Relaxed crystal structures

ThZrSe6 (Pm), relaxed in r2SCAN+rVV10:
{"group": "Pm", "cell": {"a": 5.609, "b": 3.977, "c": 9.629, "beta": 97.06}, "sites": [["Zr", "1a", 0.215, 0, 0.348], ["Th", "1b", 0.7801, 0.5, 0.6638], ["Se", "1a", 0.047, 0, 0.8469], ["Se", "1a", 0.6274, 0, 0.8644], ["Se", "1a", 0.7317, 0, 0.4384], ["Se", "1b", 0.9687, 0.5, 0.1874], ["Se", "1b", 0.3843, 0.5, 0.1812], ["Se", "1b", 0.2573, 0.5, 0.5529]]}

Zr2NbTe7 (I4/mmm), relaxed in r2SCAN+rVV10:
{"group": "I4/mmm", "cell": {"a": 10.095, "c": 10.091}, "sites": [["Nb", "4e", 0, 0, 0.3459], ["Zr", "8i", 0.3377, 0, 0], ["Te", "4d", 0, 0.5, 0.25], ["Te", "8j", 0.2544, 0.5, 0], ["Te", "16m", 0.1645, 0.1645, 0.1704]]}

Nb3Sb2Te5 (I-43m), no spin, relaxed in r2SCAN+rVV10:
{"group": "I-43m", "cell": {"a": 9.854}, "sites": [["Nb", "12e", 0.3429, 0, 0], ["Te", "12d", 0.25, 0.5, 0], ["Sb", "8c", 0.1662, 0.1662, 0.1662], ["Te", "8c", 0.3369, 0.3369, 0.3369]]}

Zr3W3Sb4Te10 (R3m), relaxed in r2SCAN+rVV10:
{"group": "R3m", "cell": {"a": 14.005, "c": 8.599}, "sites": [["Zr", "9b", 0.115, 0.885, 0.2313], ["W", "9b", 0.8878, 0.1122, 0.7733], ["Te", "18c", -0.0002, 0.7497, 0.5052], ["Te", "3a", 0, 0, 0.3313], ["Sb", "3a", 0, 0, 0.6684], ["Te", "9b", 0.1079, 0.8921, 0.8835], ["Sb", "9b", 0.8882, 0.1118, 0.1022]]}

Zr3Mo3Sb4Te10 (R3m), relaxed in r2SCAN+rVV10:
{"group": "R3m", "cell": {"a": 14.018, "c": 8.596}, "sites": [["Zr", "9b", 0.1151, 0.8849, 0.2313], ["Mo", "9b", 0.8876, 0.1124, 0.7734], ["Te", "18c", -0.0002, 0.7498, 0.5051], ["Te", "3a", 0, 0, 0.3286], ["Sb", "3a", 0, 0, 0.6682], ["Te", "9b", 0.107, 0.893, 0.8842], ["Sb", "9b", 0.8877, 0.1123, 0.1031]]}

HfZrSe2S4 (Pm), relaxed in r2SCAN+rVV10:
{"group": "Pm", "cell": {"a": 10.371, "b": 3.654, "c": 9.222, "beta": 98.01}, "sites": [["Zr", "1a", 0.1075, 0, 0.349], ["Zr", "1a", 0.6078, 0, 0.3539], ["Hf", "1b", 0.3948, 0.5, 0.654], ["Hf", "1b", 0.8946, 0.5, 0.649], ["S", "1a", 0.3706, 0, 0.4541], ["S", "1a", 0.8693, 0, 0.4492], ["S", "1b", 0.1322, 0.5, 0.5522], ["S", "1b", 0.6336, 0.5, 0.5567], ["Se", "1a", 0.3047, 0, 0.8358], ["Se", "1a", 0.5307, 0, 0.8353], ["S", "1a", 0.8166, 0, 0.8197], ["S", "1a", 0.0168, 0, 0.8164], ["Se", "1b", 0.1971, 0.5, 0.165], ["Se", "1b", 0.9718, 0.5, 0.1653], ["S", "1b", 0.6851, 0.5, 0.1811], ["S", "1b", 0.4858, 0.5, 0.184]]}

ZrNb2SbTe6 (I4/mmm), relaxed in r2SCAN+rVV10:
{"group": "I4/mmm", "cell": {"a": 9.954, "c": 9.99}, "sites": [["Zr", "4e", 0, 0, 0.3368], ["Nb", "8i", 0.3414, 0, 0], ["Sb", "4d", 0, 0.5, 0.25], ["Te", "8j", 0.2445, 0.5, 0], ["Te", "16m", 0.1676, 0.1676, 0.1624]]}
